Relaxed point defects in MnSi (P213)

Each is one defect in a periodic cell, named by the atoms that it adds and removes. Nearby atoms may have rearranged, and its site needn't be the most stable one. Unless it was free, the lattice is the bulk crystal's, which may come from another functional.

One interstitial H atom (HMn16Si16, net moment 31.9 μB), relaxed in r2SCAN with the lattice free:
33
Lattice="-4.5665 -4.5626 -4.5626 -4.5626 -4.5665 4.5626 -4.5587 4.5587 4.5587" pbc="T T T"
Mn -7.44 -5.18 -1.651
Si -3.792 -2.882 -1.538
Mn -6.156 -2.919 -0.664
Mn -8.456 -3.912 0.628
Si -7.52 -6.126 0.712
Si -7.494 -1.58 0.674
Si -2.948 -1.542 0.7
Si -1.626 0.771 1.534
Mn -9.732 -6.201 1.638
Si -10.67 -3.847 1.565
Si -6.097 -3.837 1.572
Mn -9.725 -1.629 1.643
Mn -5.163 -1.626 1.636
Si -6.102 0.724 1.572
H -8.908 -0.166 2.088
Mn -12.011 -5.185 2.905
Mn -7.437 -5.159 2.909
Mn -7.446 -0.611 2.905
Si -8.392 -2.973 2.979
Si -3.822 -2.967 2.974
Si -3.825 1.586 2.981
Si -9.8 -5.249 3.84
Mn -10.747 -2.912 3.92
Mn -6.178 -2.89 3.909
Si -9.841 -0.724 3.931
Si -5.227 -0.69 3.85
Mn -6.163 1.666 3.927
Mn -13.026 -3.916 5.188
Mn -8.478 -3.912 5.18
Mn -8.454 0.654 5.179
Si -7.528 -1.558 5.253
Mn -9.725 -1.641 6.22
Si -9.795 -0.686 8.407
